Relaxed structures: Rb2NaIrBr6

Films of Rb2NaIrBr6 were cut with (10-10) or (11-20) faces. Each has the bulk's composition, and bare surfaces. Indices refer to the conventional cell of the ordered crystal (P-3m1). The in-plane lattice was held at the bulk's, and all atoms relaxed.

The (11-20) surface of Rb2NaIrBr6 (P-3m1), 11.0 Å film, relaxed in HSE06:
30
Lattice="7.1265 0 0 0 13.0406 0 0 0 23.8463" pbc="T T F"
Br 4.959 5.435 6.471
Br 2.168 7.606 6.471
Na 0 6.52 7.959
Ir 3.563 6.52 8.227
Br 2.074 4.498 8.262
Br 5.053 8.543 8.262
Rb 4.83 2.574 8.434
Rb 2.296 10.466 8.434
Br 5.049 5.526 10.003
Br 2.078 7.515 10.003
Br 2.103 0.976 10.133
Br 5.023 12.065 10.133
Na 0 0 11.923
Ir 3.563 0 11.923
Br 4.99 2.052 11.923
Rb 2.267 4.499 11.923
Rb 4.86 8.541 11.923
Br 2.136 10.988 11.923
Br 2.103 0.976 13.714
Br 5.023 12.065 13.714
Br 5.049 5.526 13.843
Br 2.078 7.515 13.843
Rb 4.83 2.574 15.413
Rb 2.296 10.466 15.413
Br 2.074 4.498 15.584
Ir 3.563 6.52 15.619
Br 5.053 8.543 15.584
Na 0 6.52 15.887
Br 4.959 5.435 17.376
Br 2.168 7.606 17.376

The (11-20) surface of Rb2NaIrBr6 (P-3m1), 11.0 Å film, relaxed in PBEsol:
30
Lattice="7.0499 0 0 0 12.7029 0 0 0 23.8463" pbc="T T F"
Br 4.912 5.277 6.551
Br 2.138 7.426 6.551
Na 0 6.351 8.061
Br 2.054 4.332 8.34
Ir 3.525 6.351 8.307
Br 4.996 8.371 8.34
Rb 4.797 2.48 8.499
Rb 2.252 10.223 8.499
Br 2.078 0.971 10.137
Br 5.006 5.373 10.075
Br 2.044 7.33 10.075
Br 4.972 11.732 10.137
Na 0 0 11.923
Ir 3.525 0 11.923
Br 4.944 2.044 11.923
Rb 2.248 4.355 11.923
Rb 4.802 8.348 11.923
Br 2.106 10.658 11.923
Br 2.078 0.971 13.709
Br 4.972 11.732 13.709
Br 5.006 5.373 13.771
Br 2.044 7.33 13.771
Rb 4.797 2.48 15.347
Rb 2.252 10.223 15.347
Br 2.054 4.332 15.506
Ir 3.525 6.351 15.539
Br 4.996 8.371 15.506
Na 0 6.351 15.786
Br 4.912 5.277 17.296
Br 2.138 7.426 17.296

The (11-20) surface of Rb2NaIrBr6 (P-3m1), 11.0 Å film, relaxed in r2SCAN:
30
Lattice="6.9779 0 0 0 12.8887 0 0 0 23.8463" pbc="T T F"
Br 4.887 5.365 6.471
Br 2.09 7.524 6.471
Na 0 6.444 8.033
Ir 3.489 6.444 8.244
Br 2.018 4.39 8.281
Br 4.96 8.499 8.281
Rb 4.831 2.519 8.449
Rb 2.147 10.37 8.449
Br 4.98 5.456 10.043
Br 1.998 7.432 10.043
Br 2.036 0.992 10.116
Br 4.942 11.897 10.116
Na 0 0 11.923
Ir 3.489 0 11.923
Br 4.918 2.067 11.923
Rb 2.168 4.415 11.923
Rb 4.81 8.474 11.923
Br 2.06 10.821 11.923
Br 2.036 0.992 13.73
Br 4.942 11.897 13.73
Br 4.98 5.456 13.803
Br 1.998 7.432 13.803
Rb 4.831 2.519 15.398
Rb 2.147 10.37 15.398
Br 2.018 4.39 15.565
Ir 3.489 6.444 15.602
Br 4.96 8.499 15.565
Na 0 6.444 15.814
Br 4.887 5.365 17.375
Br 2.09 7.524 17.375
